Relaxed structures from a DFT study of HCOOH adsorbed on bare Cu2O(111)

They can include metastable forms and reference structures, such as a clean host or a free molecule. Learned potentials proposed many of the starting structures, and made any amorphous part.

A slab (CCu64H2O34), relaxed in r2SCAN+rVV10 with the first 48 atoms held:
101
Lattice="11.9648 0 0 -5.9824 10.3618 0 0 0 26" pbc="T T F"
O 3.5 1.739 5
O 9.482 1.739 5
O 0.509 6.92 5
O 6.491 6.92 5
Cu -1.04 2.603 5.627
Cu 4.942 2.603 5.627
Cu -4.031 7.784 5.627
Cu 1.951 7.784 5.627
Cu 3.378 0.077 5.687
Cu 9.361 0.077 5.687
Cu 2.124 2.662 5.716
Cu 8.107 2.662 5.716
Cu 0.387 5.258 5.687
Cu 6.369 5.258 5.687
Cu -0.867 7.843 5.716
Cu 5.116 7.843 5.716
O 0.505 3.472 6.111
O 6.487 3.472 6.111
O -2.486 8.653 6.111
O 3.496 8.653 6.111
Cu -2.011 4.684 6.224
Cu 3.971 4.684 6.224
Cu -5.002 9.865 6.224
Cu 0.98 9.865 6.224
O -0.15 0.395 7.472
O 5.833 0.395 7.472
O -3.141 5.576 7.472
O 2.841 5.576 7.472
Cu 0.05 3.676 7.914
Cu 6.032 3.676 7.914
Cu -2.941 8.857 7.914
Cu 3.041 8.857 7.914
Cu 1.334 1.229 8.211
Cu 4.325 1.218 8.158
Cu 7.316 1.229 8.211
Cu 10.307 1.218 8.158
Cu -1.658 6.41 8.211
Cu 1.334 6.399 8.158
Cu 4.325 6.41 8.211
Cu 7.316 6.399 8.158
Cu 2.772 3.872 8.253
Cu 8.754 3.872 8.253
Cu -0.219 9.053 8.253
Cu 5.763 9.053 8.253
O 2.842 2.11 8.836
O 8.824 2.11 8.836
O -0.149 7.291 8.836
O 5.833 7.291 8.836
O 5.716 3.874 9.739
O -3.265 8.954 9.742
O 2.685 9.084 9.727
O -0.18 3.683 9.753
Cu 1.26 4.72 10.303
Cu 7.3 4.679 10.303
Cu -1.755 9.917 10.255
Cu -1.652 4.556 10.447
Cu 4.23 4.779 10.374
Cu -3.176 7.219 10.386
Cu 2.702 7.369 10.419
Cu 1.215 9.976 10.406
Cu -0.203 1.975 10.486
Cu 5.696 2.167 10.459
Cu -4.757 9.764 10.48
Cu 4.205 9.855 10.463
Cu 2.783 1.818 10.661
Cu 8.707 2.189 10.659
Cu -0.215 7.042 10.665
Cu 5.671 7.209 10.662
O -3.125 5.486 11.029
O 2.723 5.639 11.033
O 5.687 0.431 11.076
O 11.711 0.256 11.197
Cu 2.537 4.375 12.432
O 2.828 1.39 12.477
O 8.576 2.277 12.493
O -0.211 6.725 12.5
O 5.453 7.142 12.494
Cu -0.718 9.582 12.461
Cu 7.839 5.412 12.637
Cu 3.942 8.192 12.619
Cu 8.545 0.441 12.669
Cu 10.315 2.788 12.841
Cu 4.148 2.61 12.903
Cu 6.976 3.094 12.893
Cu 0.012 4.931 12.887
Cu 5.43 5.354 12.944
Cu 1.097 7.952 12.876
Cu -3.15 9.971 12.948
Cu 11.325 0.089 12.999
Cu 1.35 2.37 12.974
Cu -1.785 7.539 13.011
Cu 7.131 7.75 12.953
O 2.463 9.076 13.371
O -0.07 3.27 13.575
O 5.418 3.676 13.593
O -3.274 8.313 13.651
H 2.823 9.211 14.402
O 5.311 10.304 14.832
O 3.367 9.418 15.6
C 4.51 9.909 15.727
H 4.886 10.019 16.755

A slab (CCu64H2O34), relaxed in r2SCAN+rVV10 with the first 48 atoms held:
101
Lattice="11.9648 0 0 -5.9824 10.3618 0 0 0 26" pbc="T T F"
O 3.5 1.739 5
O 9.482 1.739 5
O 0.509 6.92 5
O 6.491 6.92 5
Cu -1.04 2.603 5.627
Cu 4.942 2.603 5.627
Cu -4.031 7.784 5.627
Cu 1.951 7.784 5.627
Cu 3.378 0.077 5.687
Cu 9.361 0.077 5.687
Cu 2.124 2.662 5.716
Cu 8.107 2.662 5.716
Cu 0.387 5.258 5.687
Cu 6.369 5.258 5.687
Cu -0.867 7.843 5.716
Cu 5.116 7.843 5.716
O 0.505 3.472 6.111
O 6.487 3.472 6.111
O -2.486 8.653 6.111
O 3.496 8.653 6.111
Cu -2.011 4.684 6.224
Cu 3.971 4.684 6.224
Cu -5.002 9.865 6.224
Cu 0.98 9.865 6.224
O -0.15 0.395 7.472
O 5.833 0.395 7.472
O -3.141 5.576 7.472
O 2.841 5.576 7.472
Cu 0.05 3.676 7.914
Cu 6.032 3.676 7.914
Cu -2.941 8.857 7.914
Cu 3.041 8.857 7.914
Cu 1.334 1.229 8.211
Cu 4.325 1.218 8.158
Cu 7.316 1.229 8.211
Cu 10.307 1.218 8.158
Cu -1.658 6.41 8.211
Cu 1.334 6.399 8.158
Cu 4.325 6.41 8.211
Cu 7.316 6.399 8.158
Cu 2.772 3.872 8.253
Cu 8.754 3.872 8.253
Cu -0.219 9.053 8.253
Cu 5.763 9.053 8.253
O 2.842 2.11 8.836
O 8.824 2.11 8.836
O -0.149 7.291 8.836
O 5.833 7.291 8.836
O -0.259 3.74 9.747
O 5.761 3.826 9.736
O -3.266 9.048 9.737
O 2.73 8.961 9.736
Cu -1.724 4.711 10.319
Cu 1.272 4.654 10.279
Cu 7.247 4.757 10.345
Cu 1.237 9.918 10.283
Cu 5.753 2.114 10.444
Cu 2.778 7.235 10.414
Cu -3.227 7.333 10.437
Cu -1.776 9.914 10.405
Cu -0.273 2.027 10.464
Cu 4.266 4.652 10.464
Cu 4.238 9.767 10.457
Cu -4.758 9.872 10.465
Cu 8.756 1.793 10.664
Cu 2.749 2.152 10.662
Cu -0.33 7.044 10.665
Cu 5.754 7.152 10.66
O -3.2 5.595 11.033
O 5.716 0.379 11.063
O 2.742 5.507 11.069
O 11.672 0.31 11.177
Cu 8.814 4.257 12.37
Cu 0.057 9.452 12.4
O 8.656 1.293 12.468
O 2.675 2.2 12.504
O -0.554 6.651 12.488
O 5.783 7.028 12.494
Cu 7.288 8.085 12.63
Cu 2.706 0.364 12.664
Cu 1.88 4.994 12.68
Cu 7.277 2.463 12.839
Cu 4.344 2.95 12.753
Cu 5.947 5.207 12.757
Cu 4.094 7.682 12.843
Cu -1.834 7.903 12.86
Cu 2.499 9.868 12.918
Cu 11.925 0.053 12.988
Cu 1.04 7.403 13.032
Cu 10.071 2.322 13.055
Cu 1.018 2.759 13.065
Cu -0.567 4.893 13.052
O 5.938 3.518 13.383
O -3.215 9.002 13.369
O 2.536 8.196 13.603
O -0.552 3.253 13.803
H -3.57 9.149 14.399
O 5.904 10.241 14.817
O -4.115 9.369 15.596
C -5.263 9.848 15.718
H -5.648 9.949 16.743

A slab (CCu64H2O34), relaxed in r2SCAN+rVV10 with the first 48 atoms held:
101
Lattice="11.9648 0 0 -5.9824 10.3618 0 0 0 26" pbc="T T F"
O 3.5 1.739 5
O 9.482 1.739 5
O 0.509 6.92 5
O 6.491 6.92 5
Cu -1.04 2.603 5.627
Cu 4.942 2.603 5.627
Cu -4.031 7.784 5.627
Cu 1.951 7.784 5.627
Cu 3.378 0.077 5.687
Cu 9.361 0.077 5.687
Cu 2.124 2.662 5.716
Cu 8.107 2.662 5.716
Cu 0.387 5.258 5.687
Cu 6.369 5.258 5.687
Cu -0.867 7.843 5.716
Cu 5.116 7.843 5.716
O 0.505 3.472 6.111
O 6.487 3.472 6.111
O -2.486 8.653 6.111
O 3.496 8.653 6.111
Cu -2.011 4.684 6.224
Cu 3.971 4.684 6.224
Cu -5.002 9.865 6.224
Cu 0.98 9.865 6.224
O -0.15 0.395 7.472
O 5.833 0.395 7.472
O -3.141 5.576 7.472
O 2.841 5.576 7.472
Cu 0.05 3.676 7.914
Cu 6.032 3.676 7.914
Cu -2.941 8.857 7.914
Cu 3.041 8.857 7.914
Cu 1.334 1.229 8.211
Cu 4.325 1.218 8.158
Cu 7.316 1.229 8.211
Cu 10.307 1.218 8.158
Cu -1.658 6.41 8.211
Cu 1.334 6.399 8.158
Cu 4.325 6.41 8.211
Cu 7.316 6.399 8.158
Cu 2.772 3.872 8.253
Cu 8.754 3.872 8.253
Cu -0.219 9.053 8.253
Cu 5.763 9.053 8.253
O 2.842 2.11 8.836
O 8.824 2.11 8.836
O -0.149 7.291 8.836
O 5.833 7.291 8.836
O 5.765 3.764 9.749
O -0.188 3.905 9.744
O -3.306 8.861 9.733
O 2.771 9.058 9.744
Cu 4.278 4.745 10.273
Cu -4.719 9.913 10.311
Cu 1.198 9.865 10.324
Cu 5.705 2.026 10.393
Cu -0.173 2.187 10.429
Cu 1.302 4.786 10.402
Cu -1.817 9.716 10.428
Cu 4.274 9.951 10.366
Cu 7.27 4.567 10.48
Cu -1.699 4.684 10.479
Cu -3.253 7.159 10.481
Cu 2.817 7.348 10.459
Cu 2.787 1.855 10.665
Cu 8.874 2.034 10.666
Cu 5.776 6.992 10.66
Cu -0.136 7.366 10.663
O 5.629 0.292 11.035
O -0.208 0.455 11.038
O 2.809 5.611 11.076
O 8.738 5.442 11.201
Cu 5.965 9.542 12.428
O 2.715 1.529 12.497
O 9.008 1.958 12.505
Cu 3.217 4.388 12.458
O 5.668 6.562 12.473
O -0.082 7.447 12.499
Cu -1.441 3.003 12.631
Cu 6.616 0.218 12.655
Cu -0.054 5.609 12.67
Cu -1.82 7.96 12.841
Cu 9.033 0.168 12.943
Cu 1.408 2.756 12.869
Cu 5.653 4.781 12.948
Cu 4.348 7.782 12.892
Cu 1.518 8.266 12.896
Cu -3.483 10.097 12.889
Cu 4.286 2.347 13.017
Cu 7.327 2.56 12.955
Cu -2.83 5.266 13.002
Cu 7.146 7.538 12.981
O 0.045 3.882 13.37
O -3.397 8.438 13.582
O 3.081 8.849 13.584
O 5.771 3.125 13.657
H -0.31 4.022 14.405
O -2.793 5.115 14.835
O -0.845 4.235 15.601
C -1.989 4.725 15.729
H -2.362 4.837 16.758

A slab (CCu64H2O34), relaxed in r2SCAN+rVV10 with the first 48 atoms held:
101
Lattice="11.9648 0 0 -5.9824 10.3618 0 0 0 26" pbc="T T F"
O 3.5 1.739 5
O 9.482 1.739 5
O 0.509 6.92 5
O 6.491 6.92 5
Cu -1.04 2.603 5.627
Cu 4.942 2.603 5.627
Cu -4.031 7.784 5.627
Cu 1.951 7.784 5.627
Cu 3.378 0.077 5.687
Cu 9.361 0.077 5.687
Cu 2.124 2.662 5.716
Cu 8.107 2.662 5.716
Cu 0.387 5.258 5.687
Cu 6.369 5.258 5.687
Cu -0.867 7.843 5.716
Cu 5.116 7.843 5.716
O 0.505 3.472 6.111
O 6.487 3.472 6.111
O -2.486 8.653 6.111
O 3.496 8.653 6.111
Cu -2.011 4.684 6.224
Cu 3.971 4.684 6.224
Cu -5.002 9.865 6.224
Cu 0.98 9.865 6.224
O -0.15 0.395 7.472
O 5.833 0.395 7.472
O -3.141 5.576 7.472
O 2.841 5.576 7.472
Cu 0.05 3.676 7.914
Cu 6.032 3.676 7.914
Cu -2.941 8.857 7.914
Cu 3.041 8.857 7.914
Cu 1.334 1.229 8.211
Cu 4.325 1.218 8.158
Cu 7.316 1.229 8.211
Cu 10.307 1.218 8.158
Cu -1.658 6.41 8.211
Cu 1.334 6.399 8.158
Cu 4.325 6.41 8.211
Cu 7.316 6.399 8.158
Cu 2.772 3.872 8.253
Cu 8.754 3.872 8.253
Cu -0.219 9.053 8.253
Cu 5.763 9.053 8.253
O 2.842 2.11 8.836
O 8.824 2.11 8.836
O -0.149 7.291 8.836
O 5.833 7.291 8.836
O 5.706 3.769 9.741
O -0.304 3.906 9.726
O -3.254 9.067 9.738
O 2.807 8.858 9.753
Cu 7.211 4.735 10.261
Cu -1.667 9.866 10.302
Cu 4.248 9.896 10.3
Cu 5.799 2.036 10.389
Cu -0.287 2.191 10.421
Cu -1.777 4.8 10.4
Cu -4.744 9.964 10.373
Cu 4.216 4.578 10.488
Cu 1.219 4.673 10.46
Cu 2.789 7.15 10.485
Cu -3.279 7.359 10.451
Cu 1.339 9.733 10.451
Cu 8.777 1.866 10.666
Cu 2.672 2.04 10.662
Cu 5.771 7.004 10.661
Cu -0.282 7.363 10.658
O 5.853 0.306 11.039
O 11.694 0.457 11.027
O 8.672 5.622 11.059
O 2.739 5.434 11.207
Cu 5.523 9.567 12.435
O 8.797 1.552 12.501
O 2.46 1.979 12.496
Cu 8.293 4.413 12.459
O 5.814 6.583 12.478
O -0.428 7.447 12.491
Cu 4.836 0.226 12.637
Cu 0.942 3.012 12.653
Cu -0.462 5.612 12.686
Cu 1.312 7.967 12.828
Cu 2.431 0.19 12.948
Cu 4.149 2.578 12.93
Cu 10.101 2.788 12.878
Cu 5.841 4.795 12.925
Cu 7.13 7.804 12.907
Cu -2.019 8.277 12.898
Cu 3 10.113 12.878
Cu 7.216 2.366 12.994
Cu 2.307 5.302 13.003
Cu 4.327 7.558 12.962
O -0.511 3.904 13.395
O 5.717 3.132 13.619
O 2.895 8.448 13.558
O -3.571 8.875 13.601
H -0.101 4.096 14.568
O 2.236 5.186 14.851
O 0.303 4.288 15.634
C 1.451 4.813 15.75
H 1.79 4.955 16.783

A slab (CCu64H2O34), relaxed in r2SCAN+rVV10 with the first 48 atoms held:
101
Lattice="11.9648 0 0 -5.9824 10.3618 0 0 0 26" pbc="T T F"
O 3.5 1.739 5
O 9.482 1.739 5
O 0.509 6.92 5
O 6.491 6.92 5
Cu -1.04 2.603 5.627
Cu 4.942 2.603 5.627
Cu -4.031 7.784 5.627
Cu 1.951 7.784 5.627
Cu 3.378 0.077 5.687
Cu 9.361 0.077 5.687
Cu 2.124 2.662 5.716
Cu 8.107 2.662 5.716
Cu 0.387 5.258 5.687
Cu 6.369 5.258 5.687
Cu -0.867 7.843 5.716
Cu 5.116 7.843 5.716
O 0.505 3.472 6.111
O 6.487 3.472 6.111
O -2.486 8.653 6.111
O 3.496 8.653 6.111
Cu -2.011 4.684 6.224
Cu 3.971 4.684 6.224
Cu -5.002 9.865 6.224
Cu 0.98 9.865 6.224
O -0.15 0.395 7.472
O 5.833 0.395 7.472
O -3.141 5.576 7.472
O 2.841 5.576 7.472
Cu 0.05 3.676 7.914
Cu 6.032 3.676 7.914
Cu -2.941 8.857 7.914
Cu 3.041 8.857 7.914
Cu 1.334 1.229 8.211
Cu 4.325 1.218 8.158
Cu 7.316 1.229 8.211
Cu 10.307 1.218 8.158
Cu -1.658 6.41 8.211
Cu 1.334 6.399 8.158
Cu 4.325 6.41 8.211
Cu 7.316 6.399 8.158
Cu 2.772 3.872 8.253
Cu 8.754 3.872 8.253
Cu -0.219 9.053 8.253
Cu 5.763 9.053 8.253
O 2.842 2.11 8.836
O 8.824 2.11 8.836
O -0.149 7.291 8.836
O 5.833 7.291 8.836
O -0.363 3.872 9.722
O 2.784 8.937 9.747
O -3.344 9.179 9.707
O 5.794 3.796 9.754
Cu 1.235 4.659 10.259
Cu 7.258 4.801 10.311
Cu -1.74 9.901 10.301
Cu 5.829 2.051 10.372
Cu 4.291 4.625 10.441
Cu -1.801 4.835 10.389
Cu 2.833 7.196 10.38
Cu -3.351 7.488 10.45
Cu 1.303 9.797 10.444
Cu -4.836 10.002 10.436
Cu -0.368 2.181 10.478
Cu 4.218 9.863 10.478
Cu 8.705 1.958 10.665
Cu 2.591 2.297 10.651
Cu 5.728 7.16 10.661
Cu -0.425 7.425 10.662
O 5.779 0.317 11.023
O 2.757 5.457 11.014
O -3.266 5.758 11.055
O 11.627 0.466 11.184
Cu 1.543 5.881 12.403
Cu 4.663 0.794 12.462
O 8.599 1.826 12.509
O 2.277 2.614 12.46
O 5.699 7.026 12.498
O -0.784 7.675 12.482
Cu 8.227 4.79 12.611
Cu 7.027 8.285 12.723
Cu 8.65 0.006 12.793
Cu 4.089 7.893 12.78
Cu 2.286 0.831 12.898
Cu 9.923 3.045 12.912
Cu 4.007 3.074 12.9
Cu 0.707 3.502 12.866
Cu 5.761 5.223 12.879
Cu -0.795 5.882 12.949
Cu 0.956 8.171 12.855
Cu -2.236 8.733 12.88
Cu 11.491 0.272 13.012
Cu 7.045 2.716 12.953
O 2.587 8.671 13.405
O -3.779 9.48 13.529
O 5.592 3.566 13.587
O -0.813 4.19 13.563
H -4.309 9.607 14.788
O 11.336 0.266 14.863
O -4.746 9.711 15.773
C 6.053 10.235 15.812
H 5.645 10.341 16.822

A slab (CCu64H2O34), relaxed in r2SCAN+rVV10 with the first 48 atoms held:
101
Lattice="11.9648 0 0 -5.9824 10.3618 0 0 0 26" pbc="T T F"
O 3.5 1.739 5
O 9.482 1.739 5
O 0.509 6.92 5
O 6.491 6.92 5
Cu -1.04 2.603 5.627
Cu 4.942 2.603 5.627
Cu -4.031 7.784 5.627
Cu 1.951 7.784 5.627
Cu 3.378 0.077 5.687
Cu 9.361 0.077 5.687
Cu 2.124 2.662 5.716
Cu 8.107 2.662 5.716
Cu 0.387 5.258 5.687
Cu 6.369 5.258 5.687
Cu -0.867 7.843 5.716
Cu 5.116 7.843 5.716
O 0.505 3.472 6.111
O 6.487 3.472 6.111
O -2.486 8.653 6.111
O 3.496 8.653 6.111
Cu -2.011 4.684 6.224
Cu 3.971 4.684 6.224
Cu -5.002 9.865 6.224
Cu 0.98 9.865 6.224
O -0.15 0.395 7.472
O 5.833 0.395 7.472
O -3.141 5.576 7.472
O 2.841 5.576 7.472
Cu 0.05 3.676 7.914
Cu 6.032 3.676 7.914
Cu -2.941 8.857 7.914
Cu 3.041 8.857 7.914
Cu 1.334 1.229 8.211
Cu 4.325 1.218 8.158
Cu 7.316 1.229 8.211
Cu 10.307 1.218 8.158
Cu -1.658 6.41 8.211
Cu 1.334 6.399 8.158
Cu 4.325 6.41 8.211
Cu 7.316 6.399 8.158
Cu 2.772 3.872 8.253
Cu 8.754 3.872 8.253
Cu -0.219 9.053 8.253
Cu 5.763 9.053 8.253
O 2.842 2.11 8.836
O 8.824 2.11 8.836
O -0.149 7.291 8.836
O 5.833 7.291 8.836
O -0.27 3.918 9.733
O 2.724 8.92 9.746
O -3.301 9.107 9.719
O 5.821 3.677 9.76
Cu 1.329 4.674 10.31
Cu 7.26 4.702 10.327
Cu 4.214 9.901 10.274
Cu -0.289 2.208 10.441
Cu -1.754 4.817 10.376
Cu 2.83 7.184 10.391
Cu -3.287 7.4 10.437
Cu -4.774 10.012 10.386
Cu 5.791 1.963 10.456
Cu 4.34 4.52 10.462
Cu 1.245 9.754 10.48
Cu -1.776 9.86 10.464
Cu 8.828 1.842 10.655
Cu 2.659 2.137 10.659
Cu 5.777 7.024 10.665
Cu -0.355 7.307 10.665
O 11.641 0.469 11.031
O 2.874 5.452 11.046
O -3.268 5.66 11.036
O 5.746 0.257 11.182
Cu 5.402 9.597 12.444
O 8.928 1.49 12.476
O 2.494 2.234 12.492
Cu 8.553 4.491 12.505
O 5.784 6.668 12.497
O -0.568 7.347 12.504
Cu 1.805 5.556 12.601
Cu 4.247 2.752 12.734
Cu 2.435 0.407 12.785
Cu -2.12 8.299 12.791
Cu 7.389 2.398 12.896
Cu 10.19 2.76 12.91
Cu 0.966 3.193 12.874
Cu 5.983 4.884 12.901
Cu 1.146 7.893 12.916
Cu 7.086 7.925 12.862
Cu 2.921 10.049 12.884
Cu 5.551 0.258 13.014
Cu -0.576 5.559 12.961
Cu 4.228 7.56 12.957
O -3.624 9.081 13.412
O 5.86 3.17 13.536
O -0.547 3.877 13.597
O 2.749 8.386 13.57
H 5.735 2.645 14.787
O 5.501 0.133 14.865
C 5.527 0.934 15.815
O 5.637 2.206 15.777
H 5.446 0.521 16.826
